Relaxed surfaces of Sr2In2O5 (Ima2)

Miller indices refer to the conventional cell with roughly a = 15.8 Å, b = 6.0 Å, c = 5.8 Å. A slab's termination, or an adsorbate's site, needn't be the most stable one. Unless it was free, the lattice is the bulk crystal's, which may come from another functional.

A (010) slab with NH3 added as an adsorbate (H3In12NO30Sr12), relaxed in r2SCAN with the first 16 atoms held:
58
Lattice="5.837 0 0 0 15.8618 0 0 0 24.4297" pbc="T T F"
O 1.805 7.98 6.83
O 1.805 15.814 6.834
O 2.298 11.898 7.292
O 5.321 2.186 7.541
O 5.32 5.748 7.545
In 0.345 11.899 7.609
In 0.126 0.166 7.944
Sr 2.919 1.745 7.897
Sr 2.919 6.19 7.899
In 0.126 7.769 7.941
Sr 2.99 9.729 7.963
Sr 2.992 14.065 7.966
O 5.488 10.073 8.139
O 5.489 13.724 8.144
In 0.044 3.966 8.344
O 2.128 3.967 8.724
O 4.301 0.149 9.361
O 4.302 7.787 9.36
O 1.31 0.487 9.626
O 1.311 7.452 9.623
O 5.113 3.967 10.324
O 2.597 10.118 10.398
O 2.597 13.68 10.4
In 3.025 3.967 10.631
Sr 5.804 9.613 10.706
Sr 5.804 14.185 10.71
In 2.855 0.011 10.955
In 2.855 7.925 10.954
Sr 5.816 1.733 11.279
Sr 5.816 6.203 11.276
In 3.013 11.898 11.275
O 2.619 2.206 11.536
O 2.617 5.73 11.533
O 5.106 11.898 11.609
O 1.338 8.364 12.332
O 1.339 15.435 12.334
O 4.32 8.067 12.539
O 4.321 15.73 12.54
O 2.136 11.898 13.213
In 0.05 11.897 13.595
O 5.525 2.152 13.825
O 5.526 5.783 13.821
Sr 2.963 1.819 13.917
Sr 2.964 6.114 13.916
In 0.136 8.054 14.002
Sr 2.926 9.653 14.002
Sr 2.926 14.142 14.002
In 0.135 15.742 14.004
O 5.338 10.096 14.377
O 5.338 13.699 14.376
In 0.282 3.968 14.636
O 2.298 3.967 14.872
O 1.835 0.075 15.115
O 1.835 7.858 15.112
H 3.675 3.965 15.968
N 4.643 3.963 16.388
H 4.731 3.141 16.976
H 4.729 4.774 16.993

A (010) slab with NH3 added as an adsorbate (H3In12NO30Sr12), relaxed in r2SCAN with the first 16 atoms held:
58
Lattice="5.837 0 0 0 15.8618 0 0 0 24.4297" pbc="T T F"
O 1.805 7.98 6.83
O 1.805 15.814 6.834
O 2.298 11.898 7.292
O 5.321 2.186 7.541
O 5.32 5.748 7.545
In 0.345 11.899 7.609
In 0.126 0.166 7.944
Sr 2.919 1.745 7.897
Sr 2.919 6.19 7.899
In 0.126 7.769 7.941
Sr 2.99 9.729 7.963
Sr 2.992 14.065 7.966
O 5.488 10.073 8.139
O 5.489 13.724 8.144
In 0.044 3.966 8.344
O 2.128 3.967 8.724
O 4.289 0.146 9.335
O 4.319 7.781 9.37
O 1.302 0.454 9.634
O 1.33 7.46 9.614
O 5.123 3.981 10.334
O 2.599 10.117 10.359
O 2.591 13.691 10.442
In 3.031 3.985 10.644
Sr 5.817 9.622 10.682
Sr 5.805 14.207 10.75
In 2.854 0.025 10.958
In 2.866 7.935 10.959
Sr 5.817 6.236 11.238
In 3.029 11.881 11.244
Sr 5.825 1.702 11.284
O 2.631 2.212 11.521
O 2.623 5.751 11.551
O 5.118 11.882 11.582
O 1.355 8.414 12.32
O 1.328 15.507 12.389
O 4.344 8.098 12.533
O 4.348 15.733 12.492
O 2.159 11.874 13.181
In 0.077 11.869 13.564
O 5.554 2.177 13.802
O 5.531 5.815 13.797
Sr 3.038 1.791 13.903
Sr 2.959 14.138 13.874
Sr 3.034 6.148 13.957
In 0.167 8.1 13.993
Sr 2.956 9.675 14.024
In 0.145 15.737 14.132
In 0.413 3.998 14.319
O 5.372 13.654 14.343
O 5.355 10.102 14.406
O 2.368 3.965 14.647
O 1.849 7.881 15.104
O 1.946 0.01 15.171
H 3.523 0.067 15.981
N 4.575 0.079 16.04
H 4.876 15.094 16.511
H 4.881 0.849 16.622

A (010) slab with NH3 added as an adsorbate (H3In12NO30Sr12), relaxed in r2SCAN with the first 16 atoms held:
58
Lattice="5.837 0 0 0 15.8618 0 0 0 24.4297" pbc="T T F"
O 1.805 7.98 6.83
O 1.805 15.814 6.834
O 2.298 11.898 7.292
O 5.321 2.186 7.541
O 5.32 5.748 7.545
In 0.345 11.899 7.609
In 0.126 0.166 7.944
Sr 2.919 1.745 7.897
Sr 2.919 6.19 7.899
In 0.126 7.769 7.941
Sr 2.99 9.729 7.963
Sr 2.992 14.065 7.966
O 5.488 10.073 8.139
O 5.489 13.724 8.144
In 0.044 3.966 8.344
O 2.128 3.967 8.724
O 4.287 0.142 9.334
O 4.32 7.774 9.381
O 1.293 0.455 9.637
O 1.331 7.463 9.611
O 5.119 3.988 10.333
O 2.604 10.115 10.363
O 2.574 13.689 10.44
In 3.026 3.991 10.641
Sr 5.81 9.629 10.676
Sr 5.807 14.208 10.749
In 2.849 0.022 10.951
In 2.859 7.932 10.965
Sr 5.812 6.243 11.231
In 3.02 11.883 11.246
Sr 5.803 1.706 11.272
O 2.635 2.209 11.505
O 2.601 5.748 11.554
O 5.11 11.886 11.581
O 1.34 8.422 12.315
O 1.327 15.529 12.396
O 4.331 8.079 12.543
O 4.335 15.712 12.488
O 2.145 11.866 13.183
In 0.063 11.857 13.564
O 5.51 2.172 13.786
O 5.52 5.807 13.787
Sr 2.989 1.76 13.883
Sr 2.932 14.127 13.88
Sr 3.024 6.123 13.96
In 0.156 8.085 13.987
Sr 2.944 9.663 14.026
In 0.1 15.722 14.115
In 0.387 3.984 14.302
O 5.343 13.641 14.335
O 5.343 10.091 14.406
O 2.34 3.939 14.638
O 1.838 7.863 15.1
O 1.882 15.86 15.167
H 3.448 0.068 15.962
N 4.502 0.092 16.009
H 4.794 0.9 16.548
H 4.823 15.136 16.52

A (010) slab with NH3 added as an adsorbate (H3In12NO30Sr12), relaxed in r2SCAN with the first 16 atoms held:
58
Lattice="5.837 0 0 0 15.8618 0 0 0 24.4297" pbc="T T F"
O 1.805 7.98 6.83
O 1.805 15.814 6.834
O 2.298 11.898 7.292
O 5.321 2.186 7.541
O 5.32 5.748 7.545
In 0.345 11.899 7.609
In 0.126 0.166 7.944
Sr 2.919 1.745 7.897
Sr 2.919 6.19 7.899
In 0.126 7.769 7.941
Sr 2.99 9.729 7.963
Sr 2.992 14.065 7.966
O 5.488 10.073 8.139
O 5.489 13.724 8.144
In 0.044 3.966 8.344
O 2.128 3.967 8.724
O 4.264 0.133 9.3
O 4.32 7.773 9.372
O 1.336 7.469 9.612
O 1.264 0.42 9.671
O 5.119 4.005 10.324
O 2.607 10.12 10.35
O 2.554 13.696 10.458
In 3.028 3.989 10.648
Sr 5.816 9.622 10.663
Sr 5.817 14.214 10.746
In 2.844 0.033 10.956
In 2.867 7.938 10.963
Sr 5.816 6.251 11.222
In 3.033 11.882 11.229
Sr 5.79 1.741 11.262
O 2.699 2.193 11.509
O 2.598 5.746 11.564
O 5.126 11.877 11.555
O 1.361 8.457 12.315
O 4.36 15.661 12.409
O 4.354 8.1 12.516
O 1.394 15.556 12.526
O 2.176 11.872 13.178
In 0.09 11.816 13.531
O 5.548 2.275 13.648
O 5.551 5.864 13.783
Sr 2.969 14.094 13.88
Sr 3.054 1.763 13.967
Sr 3.065 6.128 13.968
In 0.191 8.084 13.985
Sr 2.978 9.661 14.019
In 5.829 15.681 14.072
In 0.433 4.034 14.249
O 5.339 13.589 14.287
O 5.371 10.078 14.419
O 2.371 3.951 14.656
O 1.885 7.868 15.092
O 1.81 15.748 15.251
N 4.589 0.493 15.691
H 5.197 1.146 16.18
H 1.683 15.846 16.197
H 4.408 15.615 16.364

A (010) slab with H added as an adsorbate (HIn12O30Sr12, net moment 0.1 μB), relaxed in r2SCAN with the first 34 atoms held:
55
Lattice="5.837 0 0 0 15.8618 0 0 0 24.4297" pbc="T T F"
O 1.814 7.979 6.836
O 1.814 15.813 6.836
O 2.311 11.896 7.283
O 5.328 2.185 7.545
O 5.328 5.746 7.545
In 0.359 11.896 7.611
In 0.137 0.166 7.948
Sr 2.927 1.744 7.905
Sr 2.927 6.187 7.905
In 0.137 7.765 7.948
Sr 3.005 9.729 7.958
Sr 3.005 14.064 7.958
O 5.501 10.072 8.145
O 5.501 13.72 8.145
In 0.052 3.965 8.347
O 2.135 3.965 8.732
O 4.319 0.149 9.377
O 4.319 7.782 9.377
O 1.331 0.491 9.619
O 1.331 7.44 9.619
O 5.108 3.965 10.33
O 2.615 10.121 10.374
O 2.615 13.672 10.374
In 3.014 3.965 10.666
Sr 5.801 9.632 10.689
Sr 5.801 14.16 10.689
In 2.854 0 10.965
In 2.854 7.931 10.965
Sr 5.801 1.702 11.24
Sr 5.801 6.229 11.24
In 3.014 11.896 11.263
O 2.615 2.19 11.556
O 2.615 5.741 11.556
O 5.108 11.896 11.599
O 1.327 8.424 12.323
O 4.322 8.078 12.538
O 1.431 15.454 12.493
O 4.346 15.63 12.461
O 2.147 11.903 13.214
In 0.059 11.86 13.589
O 5.512 5.798 13.81
Sr 2.988 1.81 13.9
O 5.523 1.993 13.904
Sr 2.975 14.051 13.937
Sr 2.989 6.08 13.974
In 0.141 8.06 14.001
Sr 2.937 9.63 14.006
In 0.047 15.693 13.995
O 5.336 10.097 14.419
O 5.366 13.685 14.436
In 0.274 3.946 14.474
O 2.269 3.887 14.662
O 1.845 7.853 15.099
O 1.868 15.833 15.288
H 1.685 0.023 16.23

A (010) slab with H added as an adsorbate (HIn12O30Sr12, net moment 1 μB), relaxed in r2SCAN with the first 34 atoms held:
55
Lattice="5.837 0 0 0 15.8618 0 0 0 24.4297" pbc="T T F"
O 1.814 7.979 6.836
O 1.814 15.813 6.836
O 2.311 11.896 7.283
O 5.328 2.185 7.545
O 5.328 5.746 7.545
In 0.359 11.896 7.611
In 0.137 0.166 7.948
Sr 2.927 1.744 7.905
Sr 2.927 6.187 7.905
In 0.137 7.765 7.948
Sr 3.005 9.729 7.958
Sr 3.005 14.064 7.958
O 5.501 10.072 8.145
O 5.501 13.72 8.145
In 0.052 3.965 8.347
O 2.135 3.965 8.732
O 4.319 0.149 9.377
O 4.319 7.782 9.377
O 1.331 0.491 9.619
O 1.331 7.44 9.619
O 5.108 3.965 10.33
O 2.615 10.121 10.374
O 2.615 13.672 10.374
In 3.014 3.965 10.666
Sr 5.801 9.632 10.689
Sr 5.801 14.16 10.689
In 2.854 0 10.965
In 2.854 7.931 10.965
Sr 5.801 1.702 11.24
Sr 5.801 6.229 11.24
In 3.014 11.896 11.263
O 2.615 2.19 11.556
O 2.615 5.741 11.556
O 5.108 11.896 11.599
O 1.334 15.333 12.306
O 1.393 8.494 12.384
O 4.325 8.19 12.458
O 4.354 15.631 12.467
O 2.164 11.838 13.231
In 0.069 11.881 13.574
O 5.402 1.958 13.844
Sr 3.163 6.023 13.843
O 5.538 6.046 13.878
In 0.109 8.129 13.949
Sr 2.94 14.166 13.983
In 0.126 15.647 13.969
Sr 2.83 2.038 14.099
Sr 2.923 9.605 14.07
O 5.344 10.099 14.444
O 5.334 13.642 14.411
H 0.041 2.544 14.45
O 2.071 4.172 14.865
O 1.829 0.11 15.046
O 1.745 7.527 15.179
In 0.758 5.536 15.665

A (010) slab with H added as an adsorbate (HIn12O30Sr12), relaxed in HSE06+D4 with the first 34 atoms held:
55
Lattice="5.837 0 0 0 15.8618 0 0 0 24.4297" pbc="T T F"
O 1.814 7.979 6.836
O 1.814 15.813 6.836
O 2.311 11.896 7.283
O 5.328 2.185 7.545
O 5.328 5.746 7.545
In 0.359 11.896 7.611
In 0.137 0.166 7.948
Sr 2.927 1.744 7.905
Sr 2.927 6.187 7.905
In 0.137 7.765 7.948
Sr 3.005 9.729 7.958
Sr 3.005 14.064 7.958
O 5.501 10.072 8.145
O 5.501 13.72 8.145
In 0.052 3.965 8.347
O 2.135 3.965 8.732
O 4.319 0.149 9.377
O 4.319 7.782 9.377
O 1.331 0.491 9.619
O 1.331 7.44 9.619
O 5.108 3.965 10.33
O 2.615 10.121 10.374
O 2.615 13.672 10.374
In 3.014 3.965 10.666
Sr 5.801 9.632 10.689
Sr 5.801 14.16 10.689
In 2.854 0 10.965
In 2.854 7.931 10.965
Sr 5.801 1.702 11.24
Sr 5.801 6.229 11.24
In 3.014 11.896 11.263
O 2.615 2.19 11.556
O 2.615 5.741 11.556
O 5.108 11.896 11.599
O 1.327 8.449 12.298
O 4.349 15.621 12.434
O 4.329 8.086 12.51
O 1.423 15.424 12.467
O 2.148 11.904 13.195
In 0.07 11.861 13.571
O 5.514 5.816 13.791
Sr 3.007 1.827 13.89
O 5.522 1.982 13.888
Sr 2.989 14.056 13.899
Sr 3.009 6.078 13.96
In 0.157 8.068 13.967
Sr 2.954 9.624 13.969
In 0.054 15.686 13.966
In 0.277 3.95 14.4
O 5.339 10.099 14.374
O 5.366 13.678 14.391
O 2.26 3.897 14.594
O 1.864 7.863 15.048
O 1.886 15.821 15.242
H 1.712 0.028 16.181

A (010) slab with H added as an adsorbate (HIn12O30Sr12, net moment 1 μB), relaxed in HSE06+D4 with the first 34 atoms held:
55
Lattice="5.837 0 0 0 15.8618 0 0 0 24.4297" pbc="T T F"
O 1.814 7.979 6.836
O 1.814 15.813 6.836
O 2.311 11.896 7.283
O 5.328 2.185 7.545
O 5.328 5.746 7.545
In 0.359 11.896 7.611
In 0.137 0.166 7.948
Sr 2.927 1.744 7.905
Sr 2.927 6.187 7.905
In 0.137 7.765 7.948
Sr 3.005 9.729 7.958
Sr 3.005 14.064 7.958
O 5.501 10.072 8.145
O 5.501 13.72 8.145
In 0.052 3.965 8.347
O 2.135 3.965 8.732
O 4.319 0.149 9.377
O 4.319 7.782 9.377
O 1.331 0.491 9.619
O 1.331 7.44 9.619
O 5.108 3.965 10.33
O 2.615 10.121 10.374
O 2.615 13.672 10.374
In 3.014 3.965 10.666
Sr 5.801 9.632 10.689
Sr 5.801 14.16 10.689
In 2.854 0 10.965
In 2.854 7.931 10.965
Sr 5.801 1.702 11.24
Sr 5.801 6.229 11.24
In 3.014 11.896 11.263
O 2.615 2.19 11.556
O 2.615 5.741 11.556
O 5.108 11.896 11.599
O 1.327 8.457 12.291
O 1.424 15.392 12.444
O 4.353 15.549 12.4
O 4.335 8.142 12.475
O 2.139 11.913 13.19
In 0.063 11.868 13.572
O 5.498 1.914 13.847
O 5.498 5.852 13.752
Sr 2.964 1.896 13.914
In 0.145 8.038 13.946
Sr 2.978 14.063 13.891
In 0.049 15.7 13.919
Sr 2.972 6.041 13.975
Sr 2.94 9.615 13.96
O 5.337 10.109 14.366
O 5.368 13.7 14.391
O 2.14 3.913 14.541
In 0.137 3.986 14.686
O 1.848 7.866 15.04
O 1.855 15.824 15.224
H 1.674 0.026 16.162
